Relaxed surfaces of Pd2AgGa (P4/mmm)

Miller indices refer to the conventional cell with roughly a = 2.9 Å, c = 7.1 Å. A slab's termination, or an adsorbate's site, needn't be the most stable one. Unless it was free, the lattice is the bulk crystal's, which may come from another functional.

A (001) slab (2 Ag, 2 Ga and 4 Pd atoms), relaxed in r2SCAN with the first 3 atoms held:
8
Lattice="2.9401 0 0 0 2.9401 0 0 0 26.4873" pbc="T T F"
Ga 1.47 1.47 10.717
Pd 0 0 12.254
Ag 1.47 1.47 14.234
Ag 1.47 1.47 7.236
Pd 0 0 9.176
Pd 0 0 16.21
Ga 1.47 1.47 17.799
Pd 0 0 19.27

A (102) slab (7 Ag, 7 Ga and 14 Pd atoms), relaxed in r2SCAN:
28
Lattice="2.9401 0 0 0 9.1678 0 0 0 28.2183" pbc="T T F"
Ga 1.47 1.797 7.236
Pd 0 3.832 7.333
Ag 1.47 6.327 7.337
Pd 0 8.859 7.508
Pd 0 1.992 9.493
Ag 1.47 4.46 9.627
Ga 1.47 9.059 9.588
Pd 0 6.918 9.713
Pd 0 0.088 11.7
Ga 1.47 7.139 11.823
Ag 1.47 2.561 11.879
Pd 0 5.027 12.005
Pd 0 7.384 13.944
Ag 1.47 0.682 14.109
Ga 1.47 5.266 14.109
Pd 0 3.148 14.274
Pd 0 5.505 16.214
Ag 1.47 7.971 16.339
Ga 1.47 3.393 16.395
Pd 0 1.276 16.519
Pd 0 3.614 18.505
Ga 1.47 1.473 18.631
Ag 1.47 6.072 18.591
Pd 0 8.54 18.725
Pd 0 1.673 20.71
Ag 1.47 4.205 20.881
Pd 0 6.7 20.885
Ga 1.47 8.735 20.982

A (110) slab (7 Ag, 7 Ga and 14 Pd atoms), relaxed in r2SCAN:
28
Lattice="4.1579 0 0 0 7.0337 0 0 0 26.8737" pbc="T T F"
Ga 2.079 3.517 7.033
Ag 2.079 0 7.244
Pd 0 2.062 7.284
Pd 0 4.972 7.284
Ag 0 0 9.248
Pd 2.079 1.969 9.296
Ga 0 3.517 9.3
Pd 2.079 5.065 9.296
Ga 2.079 3.517 11.346
Ag 2.079 0 11.368
Pd 0 1.973 11.367
Pd 0 5.061 11.367
Ag 0 0 13.437
Pd 2.079 1.991 13.437
Ga 0 3.517 13.437
Pd 2.079 5.043 13.437
Ag 2.079 0 15.505
Pd 0 1.973 15.507
Ga 2.079 3.517 15.528
Pd 0 5.061 15.507
Ag 0 0 17.626
Pd 2.079 1.969 17.578
Ga 0 3.517 17.574
Pd 2.079 5.065 17.578
Ag 2.079 0 19.63
Pd 0 2.062 19.59
Pd 0 4.972 19.59
Ga 2.079 3.517 19.841

A (103) slab (14 Ag, 14 Ga and 28 Pd atoms), relaxed in r2SCAN:
56
Lattice="2.9401 0 0 0 22.5628 0 0 0 27.2315" pbc="T T F"
Ag 1.47 21.594 7.308
Pd 0 12.735 7.84
Pd 0 1.39 7.909
Ga 1.47 14.791 8.025
Ga 1.47 3.477 8.064
Pd 0 16.728 8.542
Pd 0 5.419 8.6
Ag 1.47 19.135 8.941
Ag 1.47 7.808 9.025
Pd 0 10.205 9.586
Pd 0 21.515 9.681
Ga 1.47 12.318 9.854
Ga 1.47 1.089 9.975
Pd 0 3.157 10.319
Pd 0 14.44 10.276
Ag 1.47 16.833 10.904
Ag 1.47 5.532 10.978
Pd 0 7.916 11.487
Pd 0 19.202 11.476
Ga 1.47 10.035 11.681
Ga 1.47 21.305 11.776
Pd 0 12.136 11.992
Pd 0 0.841 12.066
Ag 1.47 14.52 12.705
Ag 1.47 3.234 12.771
Pd 0 16.912 13.346
Pd 0 5.623 13.429
Ga 1.47 7.727 13.616
Ga 1.47 19.009 13.616
Pd 0 9.832 13.802
Pd 0 21.105 13.885
Ag 1.47 0.935 14.526
Ag 1.47 12.221 14.46
Pd 0 3.319 15.24
Pd 0 14.613 15.165
Ga 1.47 16.713 15.456
Ga 1.47 5.42 15.55
Pd 0 7.538 15.744
Pd 0 18.815 15.755
Ag 1.47 9.923 16.254
Ag 1.47 21.185 16.327
Pd 0 12.298 16.912
Pd 0 1.015 16.956
Ga 1.47 14.366 17.257
Ga 1.47 3.137 17.378
Pd 0 5.249 17.646
Pd 0 16.503 17.551
Ag 1.47 7.647 18.206
Ag 1.47 18.882 18.291
Pd 0 10.035 18.631
Pd 0 21.29 18.69
Ga 1.47 0.663 19.206
Ga 1.47 11.977 19.168
Pd 0 14.065 19.323
Pd 0 2.72 19.392
Ag 1.47 16.423 19.923
